Relaxed structures: Fm-3m Co(100) on R-3c InF3(10-14)

6 cells of Co(100) on 1 of InF3(10-14), with [011] along [1-210]; the film is strained by +3.3% and +2.6% in the plane and −3.2% along its normal. The learned potential PET-MAD placed the film on the substrate, for up to three pairs of terminations. DFT then relaxed up to 6 Å on each side of the interface, with the rest of the substrate held and the rest of the film rigid, and the same atoms of each slab alone.

The interface (Co42F42In14), relaxed in r2SCAN+rVV10:
98
Lattice="5.0827 0 0 0 7.6715 0 0 0 44.8" pbc="T T F"
F 1.116 3.408 6.908
F 3.954 7.295 6.946
In 0.065 2.79 8.413
In 5.019 6.635 8.423
F 0.828 0.858 8.542
F 4.273 4.696 8.517
F 3.441 2.084 9.331
F 1.65 5.92 9.33
F 0.933 3.143 10.267
F 4.158 6.971 10.282
In 2.567 2.33 11.236
In 2.513 6.166 11.238
F 1.75 0.426 11.259
F 3.331 4.262 11.253
F 4.245 1.588 12.18
F 0.838 5.421 12.18
F 1.673 2.641 13.094
F 3.409 6.476 13.094
In 0 1.873 14.061
F 4.277 3.791 14.061
In 0 5.709 14.061
F 0.805 7.627 14.061
F 3.409 1.105 15.03
F 1.673 4.941 15.03
F 0.868 2.172 15.928
F 4.215 6.008 15.928
In 2.541 1.405 16.896
F 3.347 3.323 16.896
In 2.541 5.24 16.896
F 1.736 7.158 16.896
F 4.215 0.637 17.864
F 0.868 4.473 17.864
F 1.673 1.704 18.763
F 3.409 5.54 18.763
In 0 0.936 19.731
F 4.277 2.854 19.731
In 0 4.772 19.731
F 0.805 6.69 19.731
F 3.409 0.169 20.699
F 1.673 4.004 20.699
F 0.884 1.233 21.582
F 4.197 5.032 21.594
F 1.776 6.26 22.477
In 2.568 0.496 22.561
F 3.336 2.417 22.601
In 2.483 4.316 22.566
F 0.833 3.467 23.543
F 4.216 7.479 23.629
F 1.639 0.875 24.383
F 3.399 4.639 24.387
F 0.937 5.699 24.958
In 5.051 3.874 25.391
In 0.153 7.566 25.437
F 4.296 1.851 25.64
F 1.883 3.087 26.186
F 3.082 6.952 26.176
Co 1.745 7.034 27.749
Co 1.766 1.886 27.789
Co 4.281 1.925 27.764
Co 1.766 4.478 27.808
Co 4.229 6.991 27.844
Co 4.286 4.503 27.868
Co 0.471 0.633 29.401
Co 3.001 0.645 29.437
Co 0.478 3.172 29.427
Co 3.024 3.177 29.444
Co 0.481 5.756 29.433
Co 2.969 5.751 29.497
Co 1.734 1.904 31.122
Co 4.287 1.905 31.113
Co 1.73 4.454 31.122
Co 4.287 4.462 31.114
Co 1.724 7.04 31.131
Co 4.284 7.032 31.115
Co 0.465 0.63 32.794
Co 3.006 0.63 32.794
Co 0.465 3.188 32.794
Co 3.006 3.188 32.794
Co 0.465 5.745 32.794
Co 3.006 5.745 32.794
Co 1.736 1.909 34.489
Co 4.277 1.909 34.489
Co 1.736 4.466 34.489
Co 4.277 4.466 34.489
Co 1.736 7.023 34.489
Co 4.277 7.023 34.489
Co 0.465 0.63 36.183
Co 3.006 0.63 36.183
Co 0.465 3.188 36.183
Co 3.006 3.188 36.183
Co 0.465 5.745 36.183
Co 3.006 5.745 36.183
Co 1.736 1.909 37.878
Co 4.277 1.909 37.878
Co 1.736 4.466 37.878
Co 4.277 4.466 37.878
Co 1.736 7.023 37.878
Co 4.277 7.023 37.878

The strained slab of Fm-3m Co(100) alone (Co42), relaxed in r2SCAN+rVV10:
42
Lattice="5.0827 0 0 0 7.6715 0 0 0 24" pbc="T T F"
Co 1.729 1.893 6.976
Co 4.27 1.893 6.976
Co 1.729 4.45 6.976
Co 4.27 4.45 6.976
Co 1.729 7.007 6.976
Co 4.27 7.007 6.976
Co 0.458 0.614 8.622
Co 3 0.614 8.622
Co 0.458 3.171 8.622
Co 3 3.171 8.622
Co 0.458 5.729 8.622
Co 3 5.729 8.622
Co 1.729 1.893 10.313
Co 4.27 1.893 10.313
Co 1.729 4.45 10.313
Co 4.27 4.45 10.313
Co 1.729 7.007 10.313
Co 4.27 7.007 10.313
Co 0.458 0.614 12
Co 3 0.614 12
Co 0.458 3.171 12
Co 3 3.171 12
Co 0.458 5.729 12
Co 3 5.729 12
Co 1.729 1.893 13.694
Co 4.27 1.893 13.694
Co 1.729 4.45 13.694
Co 4.27 4.45 13.694
Co 1.729 7.007 13.694
Co 4.27 7.007 13.694
Co 0.458 0.614 15.389
Co 3 0.614 15.389
Co 0.458 3.171 15.389
Co 3 3.171 15.389
Co 0.458 5.729 15.389
Co 3 5.729 15.389
Co 1.729 1.893 17.084
Co 4.27 1.893 17.084
Co 1.729 4.45 17.084
Co 4.27 4.45 17.084
Co 1.729 7.007 17.084
Co 4.27 7.007 17.084
